Relaxed structures from a DFT study of the reaction NH3(g) → NH2* + H* (dissociative adsorption) at neighbouring atoms of two dimers in one row (bare Ge and bare Ge) on clean Ge(001)-2×1

They can include metastable forms and reference structures, such as a clean host or a free molecule. Learned potentials proposed many of the starting structures, and made any amorphous part.

A slab (Ge112H35N), relaxed in r2SCAN+rVV10 with the first 64 atoms held:
148
Lattice="16.001 0 0 0 16.001 0 0 0 25" pbc="T T F"
H 2 0.829 6
H 6 0.829 6
H 10.001 0.829 6
H 14.001 0.829 6
H 2 3.171 6
H 6 3.171 6
H 10.001 3.171 6
H 14.001 3.171 6
H 2 4.829 6
H 6 4.829 6
H 10.001 4.829 6
H 14.001 4.829 6
H 2 7.171 6
H 6 7.171 6
H 10.001 7.171 6
H 14.001 7.171 6
H 2 8.83 6
H 6 8.83 6
H 10.001 8.83 6
H 14.001 8.83 6
H 2 11.172 6
H 6 11.172 6
H 10.001 11.172 6
H 14.001 11.172 6
H 2 12.83 6
H 6 12.83 6
H 10.001 12.83 6
H 14.001 12.83 6
H 2 15.172 6
H 6 15.172 6
H 10.001 15.172 6
H 14.001 15.172 6
Ge 2 2 7
Ge 6 2 7
Ge 10.001 2 7
Ge 14.001 2 7
Ge 2 6 7
Ge 6 6 7
Ge 10.001 6 7
Ge 14.001 6 7
Ge 2 10.001 7
Ge 6 10.001 7
Ge 10.001 10.001 7
Ge 14.001 10.001 7
Ge 2 14.001 7
Ge 6 14.001 7
Ge 10.001 14.001 7
Ge 14.001 14.001 7
Ge 0 2 8.414
Ge 4 2 8.414
Ge 8.001 2 8.414
Ge 12.001 2 8.414
Ge 0 6 8.414
Ge 4 6 8.414
Ge 8.001 6 8.414
Ge 12.001 6 8.414
Ge 0 10.001 8.414
Ge 4 10.001 8.414
Ge 8.001 10.001 8.414
Ge 12.001 10.001 8.414
Ge 0 14.001 8.414
Ge 4 14.001 8.414
Ge 8.001 14.001 8.414
Ge 12.001 14.001 8.414
Ge 4.066 0 9.826
Ge 7.983 0.003 9.821
Ge 12.057 0.001 9.824
Ge 15.988 0.001 9.824
Ge 4.016 4 9.826
Ge 7.941 4 9.826
Ge 12.012 4 9.825
Ge 15.937 4 9.825
Ge 4.066 8.001 9.826
Ge 7.983 7.998 9.821
Ge 12.057 8 9.824
Ge 15.988 8 9.824
Ge 4.018 12 9.824
Ge 7.941 12.001 9.823
Ge 12.012 12 9.822
Ge 15.939 12.001 9.822
Ge 2.033 0.001 11.145
Ge 10.021 0.001 11.141
Ge 1.968 4 11.144
Ge 2.033 8 11.144
Ge 10.021 7.999 11.141
Ge 1.971 12 11.14
Ge 9.97 11.999 11.145
Ge 9.972 3.998 11.153
Ge 14.029 0.002 11.325
Ge 5.974 4 11.333
Ge 13.968 4 11.331
Ge 6.033 8.004 11.335
Ge 14.029 7.999 11.325
Ge 5.975 12.001 11.33
Ge 13.971 12.001 11.324
Ge 6.033 15.997 11.335
Ge 2.002 2 12.536
Ge 10.005 1.997 12.54
Ge 2.002 6 12.534
Ge 10.005 6.001 12.535
Ge 2.005 10.002 12.532
Ge 10.009 9.99 12.519
Ge 2.005 13.998 12.53
Ge 10.009 14.009 12.516
Ge 6.008 1.999 12.793
Ge 14.001 1.998 12.79
Ge 6.008 6.002 12.794
Ge 14.001 6.002 12.791
Ge 6.017 10.007 12.798
Ge 13.997 9.998 12.78
Ge 6.017 13.996 12.799
Ge 13.997 14.004 12.782
Ge 3.918 1.873 14.129
Ge 11.918 1.871 14.137
Ge 0.086 2.129 14.129
Ge 8.094 2.13 14.137
Ge 0.088 5.87 14.128
Ge 8.097 5.874 14.134
Ge 3.917 6.13 14.127
Ge 11.917 6.133 14.135
Ge 3.917 9.876 14.128
Ge 11.892 9.884 14.083
Ge 0.084 10.124 14.115
Ge 8.112 10.148 14.132
Ge 0.086 13.877 14.115
Ge 8.115 13.858 14.13
Ge 3.916 14.13 14.128
Ge 11.891 14.121 14.081
Ge 0.988 0.001 14.912
Ge 3.018 4.002 14.916
Ge 11.014 4.002 14.925
Ge 0.988 7.999 14.91
Ge 8.997 8.01 14.905
Ge 3.014 12.003 14.928
Ge 8.998 15.997 14.905
Ge 11.131 12.002 15.083
Ge 3.377 0.001 15.738
Ge 0.626 4 15.74
Ge 8.625 4.003 15.745
Ge 3.376 8.003 15.737
Ge 11.383 8.025 15.715
Ge 0.611 12.001 15.721
Ge 11.383 15.979 15.715
Ge 8.653 12.003 15.766
H 13.126 12.003 16.826
N 12.117 12.003 16.956
H 11.862 11.177 17.49
H 11.863 12.831 17.488

A slab (Ge112H35N), relaxed in r2SCAN+rVV10 with the first 64 atoms held:
148
Lattice="16.001 0 0 0 16.001 0 0 0 25" pbc="T T F"
H 2 0.829 6
H 6 0.829 6
H 10.001 0.829 6
H 14.001 0.829 6
H 2 3.171 6
H 6 3.171 6
H 10.001 3.171 6
H 14.001 3.171 6
H 2 4.829 6
H 6 4.829 6
H 10.001 4.829 6
H 14.001 4.829 6
H 2 7.171 6
H 6 7.171 6
H 10.001 7.171 6
H 14.001 7.171 6
H 2 8.83 6
H 6 8.83 6
H 10.001 8.83 6
H 14.001 8.83 6
H 2 11.172 6
H 6 11.172 6
H 10.001 11.172 6
H 14.001 11.172 6
H 2 12.83 6
H 6 12.83 6
H 10.001 12.83 6
H 14.001 12.83 6
H 2 15.172 6
H 6 15.172 6
H 10.001 15.172 6
H 14.001 15.172 6
Ge 2 2 7
Ge 6 2 7
Ge 10.001 2 7
Ge 14.001 2 7
Ge 2 6 7
Ge 6 6 7
Ge 10.001 6 7
Ge 14.001 6 7
Ge 2 10.001 7
Ge 6 10.001 7
Ge 10.001 10.001 7
Ge 14.001 10.001 7
Ge 2 14.001 7
Ge 6 14.001 7
Ge 10.001 14.001 7
Ge 14.001 14.001 7
Ge 0 2 8.414
Ge 4 2 8.414
Ge 8.001 2 8.414
Ge 12.001 2 8.414
Ge 0 6 8.414
Ge 4 6 8.414
Ge 8.001 6 8.414
Ge 12.001 6 8.414
Ge 0 10.001 8.414
Ge 4 10.001 8.414
Ge 8.001 10.001 8.414
Ge 12.001 10.001 8.414
Ge 0 14.001 8.414
Ge 4 14.001 8.414
Ge 8.001 14.001 8.414
Ge 12.001 14.001 8.414
Ge 4.064 0 9.825
Ge 7.989 0 9.825
Ge 12.059 0 9.826
Ge 15.985 0 9.826
Ge 4.014 4 9.824
Ge 7.943 4 9.824
Ge 12.018 3.997 9.821
Ge 15.936 4.001 9.825
Ge 4.063 8 9.823
Ge 7.989 8.001 9.823
Ge 12.06 8 9.823
Ge 15.984 8.001 9.825
Ge 4.014 12.001 9.824
Ge 7.943 12.001 9.824
Ge 12.018 12.003 9.821
Ge 15.936 12.001 9.825
Ge 2.031 0 11.144
Ge 1.967 4 11.144
Ge 9.979 3.997 11.141
Ge 2.031 8.001 11.141
Ge 10.031 8 11.145
Ge 1.967 12.001 11.144
Ge 9.98 11.999 11.142
Ge 10.029 -0.001 11.153
Ge 6.033 0 11.331
Ge 14.027 0 11.333
Ge 5.973 4 11.326
Ge 13.969 4.004 11.333
Ge 6.03 8.001 11.325
Ge 14.027 8.001 11.329
Ge 5.973 12.002 11.327
Ge 13.968 11.999 11.333
Ge 1.996 2 12.535
Ge 9.997 2.001 12.539
Ge 1.996 6.002 12.531
Ge 9.995 5.99 12.516
Ge 1.996 9.999 12.532
Ge 9.992 10.008 12.521
Ge 1.997 14.001 12.533
Ge 9.997 13.997 12.535
Ge 5.999 2.003 12.79
Ge 13.993 2.002 12.793
Ge 6.006 6 12.784
Ge 13.986 6.005 12.796
Ge 6.006 10.003 12.784
Ge 13.985 9.997 12.795
Ge 6 14 12.792
Ge 13.993 14 12.794
Ge 3.912 1.873 14.127
Ge 11.905 1.876 14.137
Ge 0.081 2.127 14.128
Ge 8.081 2.134 14.136
Ge 0.083 5.871 14.126
Ge 8.113 5.885 14.081
Ge 3.916 6.127 14.118
Ge 11.892 6.145 14.128
Ge 3.916 9.879 14.118
Ge 11.892 9.861 14.13
Ge 0.081 10.128 14.127
Ge 8.111 10.118 14.089
Ge 0.083 13.871 14.128
Ge 8.085 13.87 14.133
Ge 3.912 14.132 14.127
Ge 11.904 14.13 14.135
Ge 0.982 -0.001 14.916
Ge 8.985 0.003 14.924
Ge 3.012 4.001 14.912
Ge 11.002 4.01 14.909
Ge 0.982 8 14.923
Ge 3.011 12.004 14.912
Ge 11.003 11.996 14.91
Ge 8.879 8 15.09
Ge 3.374 0.002 15.739
Ge 11.376 0.002 15.745
Ge 0.623 4 15.737
Ge 8.616 4.025 15.716
Ge 3.382 8.003 15.724
Ge 0.623 11.999 15.738
Ge 8.616 11.982 15.719
Ge 11.357 8.002 15.756
N 7.952 7.978 17.004
H 7.437 7.111 17.131
H 7.309 8.758 17.099
H 8.655 8.046 17.734

A slab (Ge112H35N), relaxed in r2SCAN+rVV10 with the first 64 atoms held:
148
Lattice="16.001 0 0 0 16.001 0 0 0 25" pbc="T T F"
H 2 0.829 6
H 6 0.829 6
H 10.001 0.829 6
H 14.001 0.829 6
H 2 3.171 6
H 6 3.171 6
H 10.001 3.171 6
H 14.001 3.171 6
H 2 4.829 6
H 6 4.829 6
H 10.001 4.829 6
H 14.001 4.829 6
H 2 7.171 6
H 6 7.171 6
H 10.001 7.171 6
H 14.001 7.171 6
H 2 8.83 6
H 6 8.83 6
H 10.001 8.83 6
H 14.001 8.83 6
H 2 11.172 6
H 6 11.172 6
H 10.001 11.172 6
H 14.001 11.172 6
H 2 12.83 6
H 6 12.83 6
H 10.001 12.83 6
H 14.001 12.83 6
H 2 15.172 6
H 6 15.172 6
H 10.001 15.172 6
H 14.001 15.172 6
Ge 2 2 7
Ge 6 2 7
Ge 10.001 2 7
Ge 14.001 2 7
Ge 2 6 7
Ge 6 6 7
Ge 10.001 6 7
Ge 14.001 6 7
Ge 2 10.001 7
Ge 6 10.001 7
Ge 10.001 10.001 7
Ge 14.001 10.001 7
Ge 2 14.001 7
Ge 6 14.001 7
Ge 10.001 14.001 7
Ge 14.001 14.001 7
Ge 0 2 8.414
Ge 4 2 8.414
Ge 8.001 2 8.414
Ge 12.001 2 8.414
Ge 0 6 8.414
Ge 4 6 8.414
Ge 8.001 6 8.414
Ge 12.001 6 8.414
Ge 0 10.001 8.414
Ge 4 10.001 8.414
Ge 8.001 10.001 8.414
Ge 12.001 10.001 8.414
Ge 0 14.001 8.414
Ge 4 14.001 8.414
Ge 8.001 14.001 8.414
Ge 12.001 14.001 8.414
Ge 4.065 -0.001 9.826
Ge 7.983 0.004 9.821
Ge 12.057 0.001 9.824
Ge 15.988 0.001 9.824
Ge 4.015 4 9.825
Ge 7.941 4 9.826
Ge 12.013 4 9.825
Ge 15.937 4 9.825
Ge 4.065 8.001 9.826
Ge 7.983 7.998 9.821
Ge 12.057 8 9.824
Ge 15.987 8 9.824
Ge 4.018 12.001 9.825
Ge 7.941 12.001 9.823
Ge 12.013 12.001 9.822
Ge 15.939 12.001 9.822
Ge 2.033 0.001 11.145
Ge 10.021 0.002 11.141
Ge 1.969 4 11.144
Ge 2.033 8.001 11.144
Ge 10.021 8.001 11.142
Ge 1.97 12.001 11.14
Ge 9.971 12 11.144
Ge 9.971 4 11.152
Ge 14.029 0.001 11.325
Ge 5.973 4 11.332
Ge 13.968 4 11.332
Ge 6.032 8.005 11.335
Ge 14.029 7.998 11.325
Ge 5.975 12.001 11.331
Ge 13.972 12 11.323
Ge 6.033 15.996 11.335
Ge 2.003 2.001 12.535
Ge 10.004 1.999 12.54
Ge 2.003 6 12.533
Ge 10.004 6.003 12.534
Ge 2.006 10.003 12.531
Ge 10.01 9.992 12.52
Ge 2.005 13.999 12.53
Ge 10.008 14.009 12.514
Ge 6.007 1.999 12.793
Ge 14.002 1.997 12.791
Ge 6.007 6.002 12.794
Ge 14.001 6.002 12.793
Ge 6.019 10.007 12.8
Ge 13.997 9.997 12.781
Ge 6.018 13.995 12.801
Ge 13.997 14.003 12.781
Ge 3.917 1.874 14.129
Ge 11.919 1.868 14.138
Ge 0.089 2.127 14.128
Ge 8.093 2.129 14.138
Ge 0.089 5.868 14.127
Ge 8.096 5.875 14.134
Ge 3.917 6.131 14.128
Ge 11.914 6.132 14.132
Ge 3.917 9.877 14.129
Ge 11.892 9.881 14.084
Ge 0.085 10.122 14.114
Ge 8.114 10.148 14.134
Ge 0.085 13.876 14.115
Ge 8.116 13.855 14.132
Ge 3.915 14.13 14.129
Ge 11.89 14.116 14.076
Ge 3.017 4.002 14.917
Ge 11.016 3.999 14.927
Ge 0.989 7.997 14.911
Ge 8.998 8.009 14.909
Ge 3.013 12.003 14.93
Ge 0.99 15.999 14.913
Ge 8.998 15.996 14.906
Ge 11.133 12 15.084
Ge 3.377 0.001 15.739
Ge 0.626 3.998 15.74
Ge 8.623 4.002 15.742
Ge 3.376 8.003 15.738
Ge 11.384 8.021 15.717
Ge 0.609 11.998 15.72
Ge 11.384 15.974 15.711
Ge 8.653 12.003 15.771
H 13.145 12.002 16.795
N 12.139 12.022 16.946
H 11.883 11.215 17.508
H 11.91 12.869 17.46

A slab (Ge112H37N), relaxed in r2SCAN+rVV10 with the first 64 atoms held:
150
Lattice="16.001 0 0 0 16.001 0 0 0 25" pbc="T T F"
H 2 0.829 6
H 6 0.829 6
H 10.001 0.829 6
H 14.001 0.829 6
H 2 3.171 6
H 6 3.171 6
H 10.001 3.171 6
H 14.001 3.171 6
H 2 4.829 6
H 6 4.829 6
H 10.001 4.829 6
H 14.001 4.829 6
H 2 7.171 6
H 6 7.171 6
H 10.001 7.171 6
H 14.001 7.171 6
H 2 8.83 6
H 6 8.83 6
H 10.001 8.83 6
H 14.001 8.83 6
H 2 11.172 6
H 6 11.172 6
H 10.001 11.172 6
H 14.001 11.172 6
H 2 12.83 6
H 6 12.83 6
H 10.001 12.83 6
H 14.001 12.83 6
H 2 15.172 6
H 6 15.172 6
H 10.001 15.172 6
H 14.001 15.172 6
Ge 2 2 7
Ge 6 2 7
Ge 10.001 2 7
Ge 14.001 2 7
Ge 2 6 7
Ge 6 6 7
Ge 10.001 6 7
Ge 14.001 6 7
Ge 2 10.001 7
Ge 6 10.001 7
Ge 10.001 10.001 7
Ge 14.001 10.001 7
Ge 2 14.001 7
Ge 6 14.001 7
Ge 10.001 14.001 7
Ge 14.001 14.001 7
Ge 0 2 8.414
Ge 4 2 8.414
Ge 8.001 2 8.414
Ge 12.001 2 8.414
Ge 0 6 8.414
Ge 4 6 8.414
Ge 8.001 6 8.414
Ge 12.001 6 8.414
Ge 0 10.001 8.414
Ge 4 10.001 8.414
Ge 8.001 10.001 8.414
Ge 12.001 10.001 8.414
Ge 0 14.001 8.414
Ge 4 14.001 8.414
Ge 8.001 14.001 8.414
Ge 12.001 14.001 8.414
Ge 4.059 0.001 9.822
Ge 7.987 0.004 9.822
Ge 12.058 0.001 9.826
Ge 15.981 0 9.828
Ge 4.019 4 9.826
Ge 7.944 3.999 9.825
Ge 12.014 3.997 9.822
Ge 15.942 3.999 9.821
Ge 4.062 7.999 9.823
Ge 7.981 7.999 9.819
Ge 12.048 8.001 9.824
Ge 15.983 8.001 9.827
Ge 4.016 12.001 9.825
Ge 7.955 12.001 9.822
Ge 12.021 12.002 9.82
Ge 15.939 12.002 9.824
Ge 2.029 0 11.144
Ge 10.025 0 11.149
Ge 1.971 4 11.143
Ge 9.977 4.005 11.149
Ge 2.031 8.001 11.144
Ge 10.016 8.004 11.144
Ge 1.969 12.002 11.145
Ge 9.986 11.996 11.145
Ge 6.028 0.006 11.322
Ge 5.977 4.004 11.332
Ge 13.974 3.995 11.323
Ge 6.028 7.992 11.328
Ge 14.017 8.007 11.325
Ge 5.983 11.998 11.318
Ge 13.974 12.007 11.331
Ge 14.022 15.994 11.338
Ge 2 2 12.533
Ge 9.999 2.003 12.544
Ge 2.002 6 12.532
Ge 9.964 6.001 12.516
Ge 2.001 10.001 12.534
Ge 10.003 9.999 12.513
Ge 1.999 14.002 12.535
Ge 10.036 14.004 12.513
Ge 5.998 2.001 12.791
Ge 14.002 2 12.792
Ge 6.022 5.995 12.801
Ge 14.016 5.999 12.775
Ge 6.001 10.002 12.777
Ge 14.001 10.002 12.79
Ge 5.988 14.003 12.77
Ge 13.981 14 12.809
Ge 3.912 1.873 14.128
Ge 11.919 1.854 14.142
Ge 0.088 2.127 14.13
Ge 8.079 2.142 14.144
Ge 0.092 5.87 14.132
Ge 8.121 5.91 14.123
Ge 11.905 6.025 14.068
Ge 3.922 6.13 14.119
Ge 3.919 9.873 14.123
Ge 8.114 10.007 14.063
Ge 11.883 10.003 14.075
Ge 0.087 10.13 14.131
Ge 0.082 13.869 14.127
Ge 8.098 13.976 14.064
Ge 3.914 14.133 14.13
Ge 11.875 14.09 14.124
Ge 9.039 0.046 14.94
Ge 10.961 3.95 14.938
Ge 3.017 4.005 14.913
Ge 0.994 8.002 14.916
Ge 3.019 12.001 14.913
Ge 0.986 15.996 14.916
Ge 8.711 7.99 15.325
Ge 11.213 8.005 15.337
Ge 8.786 11.994 15.335
Ge 11.28 12.027 15.319
Ge 3.378 0.004 15.743
Ge 0.627 3.997 15.743
Ge 8.58 4.026 15.735
Ge 3.389 7.998 15.735
Ge 0.628 12.002 15.742
Ge 11.421 15.973 15.741
H 11.759 7.983 16.775
H 8.216 12.026 16.761
H 11.782 11.997 16.774
N 8.162 8.205 17.087
H 7.17 8.406 17.155
H 8.343 7.383 17.653

A slab (Ge112H35N), relaxed in r2SCAN+rVV10 with the first 64 atoms held:
148
Lattice="16.001 0 0 0 16.001 0 0 0 25" pbc="T T F"
H 2 0.829 6
H 6 0.829 6
H 10.001 0.829 6
H 14.001 0.829 6
H 2 3.171 6
H 6 3.171 6
H 10.001 3.171 6
H 14.001 3.171 6
H 2 4.829 6
H 6 4.829 6
H 10.001 4.829 6
H 14.001 4.829 6
H 2 7.171 6
H 6 7.171 6
H 10.001 7.171 6
H 14.001 7.171 6
H 2 8.83 6
H 6 8.83 6
H 10.001 8.83 6
H 14.001 8.83 6
H 2 11.172 6
H 6 11.172 6
H 10.001 11.172 6
H 14.001 11.172 6
H 2 12.83 6
H 6 12.83 6
H 10.001 12.83 6
H 14.001 12.83 6
H 2 15.172 6
H 6 15.172 6
H 10.001 15.172 6
H 14.001 15.172 6
Ge 2 2 7
Ge 6 2 7
Ge 10.001 2 7
Ge 14.001 2 7
Ge 2 6 7
Ge 6 6 7
Ge 10.001 6 7
Ge 14.001 6 7
Ge 2 10.001 7
Ge 6 10.001 7
Ge 10.001 10.001 7
Ge 14.001 10.001 7
Ge 2 14.001 7
Ge 6 14.001 7
Ge 10.001 14.001 7
Ge 14.001 14.001 7
Ge 0 2 8.414
Ge 4 2 8.414
Ge 8.001 2 8.414
Ge 12.001 2 8.414
Ge 0 6 8.414
Ge 4 6 8.414
Ge 8.001 6 8.414
Ge 12.001 6 8.414
Ge 0 10.001 8.414
Ge 4 10.001 8.414
Ge 8.001 10.001 8.414
Ge 12.001 10.001 8.414
Ge 0 14.001 8.414
Ge 4 14.001 8.414
Ge 8.001 14.001 8.414
Ge 12.001 14.001 8.414
Ge 4.056 0.002 9.817
Ge 7.982 -0.001 9.821
Ge 12.062 0 9.822
Ge 15.987 0.002 9.821
Ge 4.016 4.001 9.828
Ge 7.942 4 9.828
Ge 12.01 3.996 9.826
Ge 15.935 4.001 9.824
Ge 4.066 7.999 9.822
Ge 7.992 8.004 9.832
Ge 12.059 8.002 9.827
Ge 15.989 8 9.824
Ge 4.014 12 9.824
Ge 7.944 12 9.821
Ge 12.021 12.001 9.82
Ge 15.939 12 9.822
Ge 2.029 0.003 11.143
Ge 10.028 0.007 11.14
Ge 1.966 4.002 11.142
Ge 2.035 7.997 11.142
Ge 1.969 11.998 11.144
Ge 9.981 11.979 11.137
Ge 9.971 4.01 11.155
Ge 10.038 7.988 11.165
Ge 6.02 0.015 11.317
Ge 14.031 0.01 11.324
Ge 5.974 4.015 11.335
Ge 13.967 4.006 11.329
Ge 6.027 7.987 11.329
Ge 14.031 7.99 11.324
Ge 5.976 11.992 11.324
Ge 13.973 11.996 11.328
Ge 1.996 2.001 12.533
Ge 10.001 1.995 12.541
Ge 1.998 6 12.536
Ge 1.996 9.998 12.532
Ge 9.969 10.007 12.543
Ge 1.996 14.001 12.528
Ge 9.997 13.988 12.499
Ge 9.965 5.991 12.555
Ge 5.991 2.009 12.787
Ge 13.995 2.007 12.79
Ge 6.03 6.002 12.818
Ge 13.978 5.999 12.799
Ge 5.99 9.991 12.781
Ge 13.999 9.989 12.782
Ge 5.962 14.01 12.757
Ge 14.012 14.007 12.774
Ge 3.907 1.88 14.127
Ge 11.908 1.897 14.135
Ge 0.081 2.135 14.128
Ge 8.07 2.179 14.134
Ge 0.077 5.869 14.123
Ge 3.92 6.134 14.121
Ge 11.89 6.15 14.135
Ge 11.915 9.803 14.117
Ge 3.91 9.867 14.126
Ge 8.079 9.936 14.1
Ge 0.083 10.123 14.123
Ge 0.087 13.875 14.124
Ge 8.059 14.007 14.056
Ge 3.901 14.135 14.13
Ge 11.916 14.158 14.089
Ge 8.12 5.959 14.154
Ge 0.982 0.006 14.912
Ge 9.007 0.079 14.931
Ge 3.011 4.012 14.914
Ge 10.987 4.027 14.913
Ge 0.981 7.994 14.917
Ge 3.011 11.998 14.907
Ge 11.196 11.982 14.893
Ge 8.726 11.989 15.271
Ge 8.844 7.988 15.402
Ge 3.373 0.009 15.742
Ge 11.4 0.007 15.737
Ge 0.62 4.004 15.74
Ge 8.609 4.045 15.726
Ge 3.373 7.997 15.738
Ge 0.619 11.999 15.733
Ge 11.391 7.991 15.785
H 8.396 12.051 16.768
H 7.103 8.082 17.12
N 8.11 8.199 17.098
H 8.511 7.561 17.775
